Relaxed surfaces of CrNi6Ga (P4/mmm)

Miller indices refer to the conventional cell with roughly a = 3.5 Å, c = 7.1 Å. A slab's termination, or an adsorbate's site, needn't be the most stable one. Unless it was free, the lattice is the bulk crystal's, which may come from another functional.

A (001) slab (2 Cr, 2 Ga and 12 Ni atoms, net moment 3 μB), relaxed in r2SCAN with the first 8 atoms held:
16
Lattice="3.5337 0 0 0 3.5337 0 0 0 26.5627" pbc="T T F"
Ni 1.767 0 10.62
Ni 0 1.767 10.62
Ga 0 0 12.394
Ni 1.767 1.767 12.394
Ni 1.767 0 14.168
Ni 0 1.767 14.168
Cr 0 0 15.909
Ni 1.767 1.767 15.909
Ni 1.767 0 7.187
Ni 0 1.767 7.187
Cr 0 0 8.841
Ni 1.767 1.767 8.867
Ni 1.767 0 17.656
Ni 0 1.767 17.656
Ga 0 0 19.428
Ni 1.767 1.767 19.374

A (112) slab (6 Cr, 6 Ga and 36 Ni atoms, net moment 6 μB), relaxed in r2SCAN:
48
Lattice="4.9974 0 0 0 8.6239 0 0 0 24.4816" pbc="T T F"
Ga 0 2.839 6.987
Cr 2.499 7.139 7.069
Ni 1.245 0.71 7.207
Ni 3.752 0.71 7.207
Ni 2.499 2.837 7.205
Ni 1.235 4.982 7.187
Ni 3.762 4.982 7.187
Ni 0 7.162 7.183
Cr 0 5.719 9.146
Ni 0 1.425 9.191
Ga 2.499 1.399 9.211
Ni 1.243 3.561 9.191
Ni 3.755 3.561 9.191
Ni 2.499 5.716 9.188
Ni 1.249 7.866 9.181
Ni 3.749 7.866 9.181
Ni 1.251 2.133 11.242
Ni 3.747 2.133 11.242
Ni 0 4.284 11.209
Cr 2.499 4.275 11.223
Ni 1.249 6.417 11.207
Ni 3.748 6.417 11.207
Ga 0 8.585 11.217
Ni 2.499 8.583 11.234
Ni 1.248 4.979 13.24
Ni 3.749 4.979 13.24
Ni 0 7.153 13.248
Ni 1.249 0.695 13.274
Ni 3.748 0.695 13.274
Cr 0 2.837 13.259
Ni 2.499 2.828 13.273
Ga 2.499 7.151 13.264
Ni 0 1.396 15.293
Cr 2.499 1.393 15.336
Ni 1.256 3.552 15.291
Ni 3.741 3.552 15.291
Ga 0 5.713 15.271
Ni 2.499 5.687 15.291
Ni 1.25 7.87 15.3
Ni 3.748 7.87 15.3
Ni 1.264 2.13 17.295
Ni 3.734 2.13 17.295
Ni 0 4.275 17.276
Ni 1.253 6.402 17.275
Ni 3.744 6.402 17.275
Ni 2.499 8.574 17.299
Cr 0 8.597 17.412
Ga 2.499 4.274 17.495

A (100) slab (3 Cr, 3 Ga and 18 Ni atoms, net moment 4.3 μB), relaxed in r2SCAN with the first 8 atoms held:
24
Lattice="3.5337 0 0 0 7.0284 0 0 0 23.1142" pbc="T T F"
Cr 0 0 10.674
Ni 1.767 1.74 10.674
Ga 0 3.514 10.674
Ni 1.767 5.288 10.674
Ni 1.767 0 12.441
Ni 0 1.74 12.441
Ni 1.767 3.514 12.441
Ni 0 5.288 12.441
Cr 0 0 7.042
Ga 0 3.514 7.071
Ni 1.767 1.858 7.249
Ni 1.767 5.17 7.249
Ni 1.767 0 8.862
Ni 0 1.752 8.907
Ni 0 5.277 8.907
Ni 1.767 3.514 8.964
Ni 1.767 1.747 14.22
Ga 0 3.514 14.186
Ni 1.767 5.281 14.22
Cr 0 0 14.255
Ni 1.767 0 15.913
Ni 0 1.779 15.895
Ni 1.767 3.514 15.9
Ni 0 5.249 15.895

A (213) slab (8 Cr, 8 Ga and 48 Ni atoms, net moment 9 μB), relaxed in r2SCAN with the first 24 atoms held:
64
Lattice="7.9016 0 0 -1.5803 8.4779 0 0 0 24.742" pbc="T T F"
Ni 3.161 7.187 10.415
Ni 5.531 1.063 10.733
Cr 4.741 5.302 10.733
Ni 6.321 3.418 11.051
Ni 5.531 7.629 11.07
Ga 0 1.505 11.388
Ni -0.79 5.744 11.388
Ni 0.79 3.86 11.706
Ni 0 8.071 11.725
Ni 2.37 1.947 12.043
Cr 1.58 6.186 12.043
Ni 3.951 0.035 12.38
Ni 3.161 4.302 12.362
Ga 4.741 2.389 12.699
Ni 3.951 6.628 12.699
Ni 6.321 0.477 13.036
Ni 5.531 4.743 13.017
Ni 7.111 2.831 13.354
Cr 6.321 7.07 13.354
Ni 0.79 0.918 13.691
Ni 0 5.185 13.672
Ga 1.58 3.273 14.009
Ni 0.79 7.512 14.009
Ni 2.37 5.627 14.327
Ni -0.721 5.038 7.299
Ga 0.067 7.352 7.482
Ni 0.798 3.143 7.57
Ni 2.372 1.188 7.884
Ni 1.596 5.465 7.85
Cr 3.185 3.558 8.051
Ni 2.376 7.796 8.187
Ni 4.737 1.638 8.491
Ni 3.957 5.896 8.487
Ga 4.746 8.244 8.629
Ni 5.538 3.985 8.763
Ni 7.085 2.084 9.085
Ni 6.283 6.359 9.084
Ni 0.726 0.186 9.356
Cr 0 4.435 9.412
Ni 1.569 2.518 9.753
Ni 0.781 6.769 9.793
Ga 3.148 0.63 10.108
Ni 2.371 4.858 10.095
Ni 3.961 2.982 10.402
Ni 3.153 1.366 14.34
Ni 3.956 3.739 14.649
Cr 3.137 7.955 14.685
Ni 5.538 1.824 14.992
Ni 4.735 6.041 14.954
Ni 5.534 8.395 15.301
Ga 6.395 4.104 15.418
Ni 0.047 2.243 15.634
Ni -0.759 6.453 15.655
Ni 0.833 4.577 15.949
Cr 1.568 0.333 16.068
Ni 2.375 2.694 16.256
Ni 1.584 6.928 16.279
Ni 3.961 0.792 16.599
Ni 4.657 3.138 16.849
Ga 3.051 5.029 16.777
Ni 3.893 7.362 16.903
Ni 5.394 5.44 17.135
Cr 6.36 1.254 17.312
Ni 6.194 7.655 17.453

A (111) slab (5 Cr, 5 Ga and 30 Ni atoms, net moment 5.1 μB), relaxed in r2SCAN with the first 16 atoms held:
40
Lattice="4.9974 0 0 2.4987 7.4593 0 0 0 25.4574" pbc="T T F"
Ni 3.748 7.006 10.66
Ni 6.247 7.006 10.66
Ni 2.499 4.948 11.254
Cr 4.997 4.948 11.254
Ni 1.249 2.89 11.849
Ni 3.748 2.89 11.849
Ga 2.499 0.8 12.432
Ni 4.997 0.8 12.432
Ni 3.748 6.169 13.015
Ni 6.247 6.169 13.015
Cr 2.499 4.111 13.609
Ni 4.997 4.111 13.609
Ni 1.249 2.053 14.203
Ni 3.748 2.053 14.203
Ga 2.499 7.422 14.786
Ni 4.997 7.422 14.786
Ni 3.758 4.445 7.281
Ni 6.237 4.445 7.281
Ga 2.499 2.368 7.559
Ni 4.997 2.416 7.801
Ni 1.251 0.394 8.338
Ni 3.746 0.394 8.338
Cr 2.499 5.8 8.869
Ni 4.997 5.813 8.861
Ni 1.261 3.71 9.5
Ni 3.736 3.71 9.5
Ni 2.499 1.634 10.068
Ga 4.997 1.623 10.099
Ni 3.753 5.358 15.364
Ni 6.241 5.358 15.364
Ni 2.499 3.267 15.947
Cr 4.997 3.281 15.975
Ni 1.257 1.159 16.563
Ni 3.74 1.159 16.563
Ni 2.499 6.592 17.119
Ga 4.997 6.639 17.287
Ni 3.758 4.545 17.672
Ni 6.237 4.545 17.672
Ni 4.997 2.514 18.159
Cr 2.499 2.449 18.311

A (212) slab (8 Cr, 8 Ga and 48 Ni atoms, net moment 9 μB), relaxed in r2SCAN with the first 24 atoms held:
64
Lattice="7.9016 0 0 1.5803 7.7063 0 0 0 25.1035" pbc="T T F"
Ni 2.37 0.357 10.743
Ni 0.79 2.268 10.75
Ni 7.111 4.18 10.757
Ni 5.531 6.122 10.75
Ni 4.741 0.681 11.464
Cr 3.161 2.593 11.471
Ni 1.58 4.504 11.478
Ga 7.902 6.446 11.471
Ni 7.111 1.005 12.184
Ni 5.531 2.917 12.191
Ni 3.951 4.828 12.198
Ni 2.37 6.77 12.191
Ni 1.58 1.33 12.905
Cr 7.902 3.241 12.912
Ni 6.321 5.152 12.919
Ga 4.741 7.094 12.912
Ni 3.951 1.654 13.626
Ni 2.37 3.565 13.633
Ni 8.692 5.476 13.64
Ni 7.111 7.418 13.633
Ni 6.321 1.978 14.346
Ga 7.902 0.036 14.353
Cr 4.741 3.889 14.353
Ni 3.161 5.8 14.36
Cr 4.707 0.638 7.127
Ga 1.63 4.517 7.174
Ni 3.25 2.703 7.291
Ni 8.045 6.448 7.29
Ni 7.105 0.988 7.908
Ni 5.545 2.908 7.924
Ni 3.951 4.882 7.943
Ni 2.404 6.76 7.95
Ga 6.313 5.182 8.416
Cr 1.592 1.332 8.471
Ni 7.891 3.262 8.554
Ni 4.725 7.077 8.61
Ni 3.944 1.609 9.323
Ni 2.357 3.539 9.335
Ni 8.678 5.46 9.344
Ni 7.096 7.387 9.316
Ni 7.907 0.039 10.03
Cr 6.331 1.948 10.009
Ni 4.756 3.873 10.04
Ga 3.155 5.798 10.071
Ni 2.355 0.364 15.079
Ni 0.793 2.279 15.062
Ni 7.101 4.208 15.062
Ni 5.517 6.118 15.073
Ga 4.747 0.684 15.747
Ni 3.155 2.616 15.768
Cr 1.566 4.534 15.793
Ni 7.907 6.46 15.791
Ni 7.131 1.003 16.539
Ni 5.529 2.92 16.529
Ni 3.937 4.862 16.541
Ni 2.377 6.784 16.527
Ni 7.901 3.224 17.185
Ni 4.721 7.114 17.191
Cr 6.306 5.144 17.293
Ga 1.497 1.252 17.391
Ni 3.882 1.628 17.803
Ni 2.31 3.513 17.814
Ni 8.698 5.458 17.834
Ni 7.076 7.428 17.811

A (113) slab (6 Cr, 6 Ga and 36 Ni atoms, net moment 6.5 μB), relaxed in r2SCAN with the first 20 atoms held:
48
Lattice="4.9974 0 0 2.4987 10.2756 0 0 0 24.0948" pbc="T T F"
Ni 2.499 7.211 10.119
Ga 4.997 7.211 10.119
Ni 3.748 9.336 10.558
Ni 6.247 9.336 10.558
Ni 2.499 1.162 10.973
Cr 4.997 1.162 10.973
Ni 1.249 3.263 11.388
Ni 3.748 3.263 11.388
Ga 2.499 5.388 11.828
Ni 4.997 5.388 11.828
Ni 3.748 7.513 12.267
Ni 6.247 7.513 12.267
Ni 2.499 9.615 12.682
Cr 4.997 9.615 12.682
Ni 1.249 1.441 13.097
Ni 3.748 1.441 13.097
Ni 2.499 3.565 13.537
Ga 4.997 3.565 13.537
Ni 3.748 5.69 13.976
Ni 6.247 5.69 13.976
Ni 1.287 2.72 7.247
Ni 3.711 2.72 7.247
Cr 4.997 4.807 7.489
Ni 2.499 4.814 7.593
Ni 3.74 6.926 8.037
Ni 6.255 6.926 8.037
Ga 2.499 9.06 8.263
Ni 4.997 9.016 8.448
Ni 1.251 0.84 8.828
Ni 3.747 0.84 8.828
Cr 2.499 2.959 9.253
Ni 4.997 2.963 9.284
Ni 1.249 5.088 9.698
Ni 3.748 5.088 9.698
Cr 2.499 7.807 14.414
Ni 4.997 7.799 14.381
Ni 3.752 9.935 14.785
Ni 6.243 9.935 14.785
Ni 4.997 1.754 15.315
Ga 2.499 1.792 15.373
Ni 1.248 3.887 15.627
Ni 3.749 3.887 15.627
Ni 2.499 5.988 16.066
Cr 4.997 5.972 16.177
Ni 3.739 8.075 16.48
Ni 6.256 8.075 16.48
Ni 4.997 10.141 16.83
Ga 2.499 10.141 16.931

A (214) slab (9 Cr, 9 Ga and 54 Ni atoms, net moment 9.2 μB), relaxed in r2SCAN with the first 32 atoms held:
72
Lattice="7.9016 0 0 3.1606 9.4528 0 0 0 24.29" pbc="T T F"
Ni 2.37 1.876 10.077
Cr 3.161 4.227 10.089
Ni 3.951 6.578 10.1
Ga 4.741 8.954 10.089
Ni 3.951 0.029 10.676
Ni 4.741 2.405 10.665
Ni 5.531 4.756 10.676
Ni 6.321 7.106 10.688
Ga 6.321 0.557 11.264
Ni 7.111 2.933 11.252
Cr 7.902 5.284 11.264
Ni 8.692 7.635 11.275
Ni 1.58 3.462 11.84
Ni 0.79 1.086 11.851
Ni 2.37 5.812 11.851
Ni 3.161 8.163 11.863
Ga 3.161 1.614 12.439
Ni 3.951 3.99 12.427
Cr 4.741 6.341 12.439
Ni 5.531 8.691 12.45
Ni 5.531 2.143 13.026
Ni 6.321 4.518 13.015
Ni 7.111 6.869 13.026
Ni 7.902 9.22 13.038
Ni 7.111 0.295 13.625
Ga 7.902 2.671 13.614
Ni 8.692 5.047 13.602
Cr 9.482 7.397 13.614
Ni 1.58 0.824 14.213
Ni 2.37 3.199 14.201
Ni 3.161 5.575 14.19
Ni 3.951 7.926 14.201
Ni 7.128 1.568 7.271
Ni 7.939 3.987 7.269
Ni 8.783 6.312 7.309
Ni 9.557 8.657 7.297
Ga 3.256 6.827 7.592
Cr 1.584 2.15 7.668
Ni 2.403 4.499 7.796
Ni 3.949 9.205 7.794
Ni 3.939 2.649 8.345
Ni 5.492 7.388 8.349
Ni 3.125 0.308 8.353
Ni 4.723 5.011 8.353
Ga 7.823 7.925 8.83
Ni 5.492 0.829 8.89
Cr 6.305 3.202 8.868
Ni 7.072 5.553 8.895
Ni 7.886 1.349 9.5
Ni 8.686 3.709 9.52
Ni 9.482 6.083 9.536
Ni 10.257 8.411 9.52
Ga 4.758 3.715 14.746
Ni 3.966 1.347 14.789
Ni 5.538 6.081 14.751
Cr 6.325 8.438 14.812
Ni 6.359 1.887 15.406
Ni 7.175 4.258 15.431
Ni 7.933 6.578 15.396
Ni 8.708 8.958 15.38
Ni 0.825 2.415 15.947
Ni 10.27 7.117 15.928
Cr 7.869 0.047 16.068
Ga 9.479 4.77 16.103
Ni 2.387 0.576 16.523
Ni 3.18 2.937 16.496
Ni 3.939 5.29 16.476
Ni 4.74 7.656 16.502
Ni 5.507 3.508 17.006
Ni 7.057 8.148 17.01
Ga 6.25 5.824 17.118
Cr 4.794 1.064 17.182

A (114) slab (8 Cr, 8 Ga and 48 Ni atoms, net moment 9.2 μB), relaxed in r2SCAN:
64
Lattice="4.9974 0 0 0 12.2186 0 0 0 25.7507" pbc="T T F"
Ni 1.293 2.022 7.255
Ni 3.705 2.022 7.255
Cr 0 4.034 7.784
Ni 2.499 4.037 7.889
Ga 0 10.216 7.873
Ni 2.499 10.193 7.967
Ni 1.248 6.039 8.605
Ni 3.749 6.039 8.605
Ni 1.255 12.193 8.563
Ni 3.742 12.193 8.563
Ga 2.499 8.085 9.134
Ni 0 8.119 9.195
Ni 0 1.977 9.315
Cr 2.499 1.989 9.288
Ni 1.248 4.02 10.018
Ni 3.75 4.02 10.018
Ni 1.253 10.123 10.028
Ni 3.745 10.123 10.028
Ga 0 6.083 10.714
Ni 2.499 6.075 10.716
Cr 0 12.15 10.704
Ni 2.499 12.173 10.725
Ni 1.25 1.973 11.437
Ni 3.747 1.973 11.437
Ni 1.257 8.108 11.421
Ni 3.74 8.108 11.421
Ni 0 4.019 12.162
Ga 2.499 4.026 12.154
Ni 0 10.128 12.161
Cr 2.499 10.124 12.179
Ni 1.246 6.066 12.877
Ni 3.751 6.066 12.877
Ni 1.253 12.15 12.874
Ni 3.745 12.15 12.874
Ga 0 1.971 13.597
Ni 2.499 1.978 13.589
Cr 0 8.091 13.572
Ni 2.499 8.088 13.59
Ni 1.249 4.024 14.313
Ni 3.749 4.024 14.313
Ni 1.242 10.107 14.33
Ni 3.756 10.107 14.33
Ni 0 6.042 15.025
Cr 2.499 6.066 15.047
Ni 0 12.141 15.035
Ga 2.499 12.132 15.037
Ni 1.251 1.976 15.733
Ni 3.746 1.976 15.733
Ni 1.246 8.092 15.723
Ni 3.751 8.092 15.723
Ni 2.499 4.02 16.436
Cr 0 4.008 16.463
Ga 0 10.13 16.616
Ni 2.499 10.097 16.556
Ni 1.25 12.176 17.146
Ni 3.747 12.176 17.146
Ni 1.244 6.023 17.187
Ni 3.754 6.023 17.187
Ni 0 8.023 17.783
Ni 0 1.96 17.861
Ga 2.499 8 17.877
Cr 2.499 1.963 17.967
Ni 1.206 3.975 18.496
Ni 3.791 3.975 18.496

A (114) slab (8 Cr, 8 Ga and 48 Ni atoms, net moment 9.3 μB), relaxed in r2SCAN with the first 26 atoms held:
64
Lattice="4.9974 0 0 0 12.2186 0 0 0 26.4832" pbc="T T F"
Ni 1.249 10.151 10.747
Ni 3.748 10.151 10.747
Ga 0 6.064 11.452
Ni 2.499 6.064 11.452
Cr 0 12.174 11.452
Ni 2.499 12.174 11.452
Ni 1.249 1.978 12.157
Ni 3.748 1.978 12.157
Ni 1.249 8.107 12.184
Ni 3.748 8.107 12.184
Ni 0 4.02 12.889
Ga 2.499 4.02 12.889
Ni 0 10.13 12.889
Cr 2.499 10.13 12.889
Ni 1.249 6.063 13.622
Ni 3.748 6.063 13.622
Ni 1.249 12.153 13.594
Ni 3.748 12.153 13.594
Ga 0 1.976 14.326
Ni 2.499 1.976 14.326
Cr 0 8.086 14.326
Ni 2.499 8.086 14.326
Ni 1.249 10.109 15.031
Ni 3.748 10.109 15.031
Ni 1.249 4.019 15.059
Ni 3.748 4.019 15.059
Ga 2.499 0.043 7.178
Ni 0 12.166 7.316
Ni 1.253 2.008 7.906
Ni 3.745 2.008 7.906
Cr 0 4.068 8.499
Ni 2.499 4.024 8.615
Ga 0 10.112 8.574
Ni 2.499 10.237 8.603
Ni 1.249 6.054 9.345
Ni 3.748 6.054 9.345
Ni 1.245 12.195 9.348
Ni 3.752 12.195 9.348
Ga 2.499 8.114 9.884
Ni 0 2.009 10.026
Cr 2.499 2.011 9.999
Ni 0 8.117 9.953
Ni 1.25 4.021 10.731
Ni 3.748 4.021 10.731
Ga 2.499 12.152 15.744
Ni 0 6.065 15.76
Cr 2.499 6.078 15.78
Ni 0 12.128 15.75
Ni 1.249 1.967 16.474
Ni 3.748 1.967 16.474
Ni 1.25 8.089 16.508
Ni 3.748 8.089 16.508
Cr 0 4.022 17.204
Ni 2.499 3.994 17.18
Ni 2.499 10.123 17.159
Ga 0 10.048 17.342
Ni 1.25 6.003 17.843
Ni 3.748 6.003 17.843
Ni 1.243 12.128 17.851
Ni 3.754 12.128 17.851
Ni 0 1.937 18.587
Cr 2.499 1.911 18.712
Ni 1.212 3.958 19.218
Ni 3.785 3.958 19.218

A (115) slab (9 Cr, 9 Ga and 54 Ni atoms, net moment 10.7 μB), relaxed in r2SCAN with the first 30 atoms held:
72
Lattice="4.9974 0 0 2.4987 14.3347 0 0 0 25.8891" pbc="T T F"
Ni 3.748 9.305 10.815
Ni 6.247 9.305 10.815
Ni 2.499 5.169 11.107
Ga 4.997 5.169 11.107
Ni 1.249 1.033 11.398
Ni 3.748 1.033 11.398
Ni 2.499 11.248 11.719
Cr 4.997 11.248 11.719
Ni 1.249 7.128 12.04
Ni 3.748 7.128 12.04
Ga 2.499 2.991 12.332
Ni 4.997 2.991 12.332
Ni 3.748 13.19 12.624
Ni 6.247 13.19 12.624
Cr 2.499 9.07 12.945
Ni 4.997 9.07 12.945
Ni 1.249 4.95 13.266
Ni 3.748 4.95 13.266
Ni 2.499 0.814 13.557
Ga 4.997 0.814 13.557
Ni 3.748 11.012 13.849
Ni 6.247 11.012 13.849
Ni 2.499 6.892 14.17
Cr 4.997 6.892 14.17
Ni 1.249 2.772 14.491
Ni 3.748 2.772 14.491
Ni 2.499 12.971 14.782
Ga 4.997 12.971 14.782
Ni 3.748 8.834 15.074
Ni 6.247 8.834 15.074
Ni 1.294 1.497 7.243
Ni 3.704 1.497 7.243
Ga 2.499 11.758 7.47
Ni 4.997 11.651 7.592
Cr 4.997 3.452 7.976
Ni 2.499 3.447 8.083
Ni 3.759 13.65 8.328
Ni 6.236 13.65 8.328
Ga 4.997 9.484 8.652
Ni 2.499 9.609 8.691
Ni 1.251 5.37 9.008
Ni 3.747 5.37 9.008
Ni 4.997 1.244 9.283
Cr 2.499 1.261 9.258
Ni 3.751 11.486 9.624
Ni 6.244 11.486 9.624
Ga 2.499 7.372 9.749
Ni 4.997 7.358 9.826
Ni 1.248 3.206 10.194
Ni 3.749 3.206 10.194
Cr 2.499 13.424 10.47
Ni 4.997 13.439 10.489
Cr 2.499 4.733 15.407
Ni 4.997 4.731 15.388
Ni 1.25 0.602 15.697
Ni 3.747 0.602 15.697
Ga 2.499 10.788 16.129
Ni 4.997 10.773 16.071
Ni 1.251 6.637 16.332
Ni 3.747 6.637 16.332
Ni 2.499 2.54 16.602
Cr 4.997 2.567 16.632
Ni 3.748 12.774 16.881
Ni 6.246 12.774 16.881
Ni 2.499 8.578 17.115
Ga 4.997 8.556 17.202
Ni 1.25 4.467 17.462
Ni 3.748 4.467 17.462
Ni 4.997 0.365 17.803
Cr 2.499 0.339 17.928
Ni 1.21 2.314 18.634
Ni 3.788 2.314 18.634
